Relaxed crystal structures

NdP (Fm-3m), relaxed in r2SCAN+rVV10:
{"group": "Fm-3m", "cell": {"a": 5.891}, "sites": [["Nd", "4a", 0, 0, 0], ["P", "4b", 0.5, 0.5, 0.5]]}

Nd2GeS (I41/amd), relaxed in r2SCAN+rVV10:
{"group": "I4_1/amd", "origin": 1, "cell": {"a": 5.906, "c": 11.873}, "sites": [["Ge", "4a", 0, 0, 0], ["S", "4b", 0, 0, 0.5], ["Nd", "8e", 0, 0, 0.2515]]}

Nd2SiSe (I41/amd), relaxed in r2SCAN+rVV10:
{"group": "I4_1/amd", "origin": 1, "cell": {"a": 5.991, "c": 12.103}, "sites": [["Si", "4a", 0, 0, 0], ["Se", "4b", 0, 0, 0.5], ["Nd", "8e", 0, 0, 0.2465]]}

Nd2Th2Si3S (P4/mmm), relaxed in r2SCAN+rVV10:
{"group": "P4/mmm", "cell": {"a": 5.98, "c": 5.951}, "sites": [["S", "1a", 0, 0, 0], ["Si", "1c", 0.5, 0.5, 0], ["Si", "2e", 0, 0.5, 0.5], ["Nd", "2f", 0, 0.5, 0], ["Th", "1b", 0, 0, 0.5], ["Th", "1d", 0.5, 0.5, 0.5]]}

Nd2GeS (P4/mmm), relaxed in r2SCAN+rVV10:
{"group": "P4/mmm", "cell": {"a": 4.179, "c": 5.908}, "sites": [["Ge", "1a", 0, 0, 0], ["Nd", "1c", 0.5, 0.5, 0], ["Nd", "1b", 0, 0, 0.5], ["S", "1d", 0.5, 0.5, 0.5]]}

LaNdGeS (I-4m2), relaxed in r2SCAN+rVV10:
{"group": "I-4m2", "cell": {"a": 5.985, "c": 12.039}, "sites": [["Ge", "2a", 0, 0, 0], ["Ge", "2c", 0, 0.5, 0.25], ["S", "2b", 0, 0, 0.5], ["S", "2d", 0, 0.5, 0.75], ["La", "4e", 0, 0, 0.2523], ["Nd", "4f", 0, 0.5, 0.5007]]}

LaNdSiS (I-4m2), relaxed in r2SCAN+rVV10:
{"group": "I-4m2", "cell": {"a": 5.969, "c": 12.028}, "sites": [["Si", "2a", 0, 0, 0], ["Si", "2c", 0, 0.5, 0.25], ["S", "2b", 0, 0, 0.5], ["S", "2d", 0, 0.5, 0.75], ["La", "4e", 0, 0, 0.2521], ["Nd", "4f", 0, 0.5, 0.5007]]}

LaNd3Ge2S2 (I4/mmm), relaxed in r2SCAN+rVV10:
{"group": "I4/mmm", "cell": {"a": 5.942, "c": 11.916}, "sites": [["La", "2a", 0, 0, 0], ["Nd", "2b", 0, 0, 0.5], ["Nd", "4d", 0, 0.5, 0.25], ["S", "4c", 0, 0.5, 0], ["Ge", "4e", 0, 0, 0.2521]]}

NdThGeP (I-4m2), relaxed in r2SCAN+rVV10:
{"group": "I-4m2", "cell": {"a": 5.971, "c": 11.946}, "sites": [["Ge", "2a", 0, 0, 0], ["Ge", "2c", 0, 0.5, 0.25], ["P", "2b", 0, 0, 0.5], ["P", "2d", 0, 0.5, 0.75], ["Th", "4e", 0, 0, 0.2542], ["Nd", "4f", 0, 0.5, 0.5028]]}

NdThGeP (I41md), relaxed in r2SCAN+rVV10:
{"group": "I4_1md", "cell": {"a": 5.967, "c": 11.979}, "sites": [["Ge", "4a", 0, 0, 0], ["P", "4a", 0, 0, 0.4956], ["Th", "4a", 0, 0, 0.2509], ["Nd", "4a", 0, 0, 0.7443]]}

NdThGeP (I41md), relaxed in r2SCAN:
{"group": "I4_1md", "cell": {"a": 5.984, "c": 12.015}, "sites": [["Ge", "4a", 0, 0, 0], ["P", "4a", 0, 0, 0.4951], ["Th", "4a", 0, 0, 0.2506], ["Nd", "4a", 0, 0, 0.7441]]}

NdThGeP (I41md), relaxed in PBEsol:
{"group": "I4_1md", "cell": {"a": 5.903, "c": 11.834}, "sites": [["Ge", "4a", 0, 0, 0], ["P", "4a", 0, 0, 0.4967], ["Th", "4a", 0, 0, 0.2527], ["Nd", "4a", 0, 0, 0.7438]]}

Nd4Ge2SeS (I-4m2), relaxed in r2SCAN+rVV10:
{"group": "I-4m2", "cell": {"a": 5.956, "c": 12.003}, "sites": [["Ge", "2a", 0, 0, 0], ["Ge", "2c", 0, 0.5, 0.25], ["S", "2b", 0, 0, 0.5], ["Se", "2d", 0, 0.5, 0.75], ["Nd", "4e", 0, 0, 0.2509], ["Nd", "4f", 0, 0.5, 0.4972]]}

NdYSnS (I41md), relaxed in r2SCAN+rVV10:
{"group": "I4_1md", "cell": {"a": 6.028, "c": 11.91}, "sites": [["Sn", "4a", 0, 0, 0], ["S", "4a", 0, 0, 0.4923], ["Y", "4a", 0, 0, 0.256], ["Nd", "4a", 0, 0, 0.7381]]}
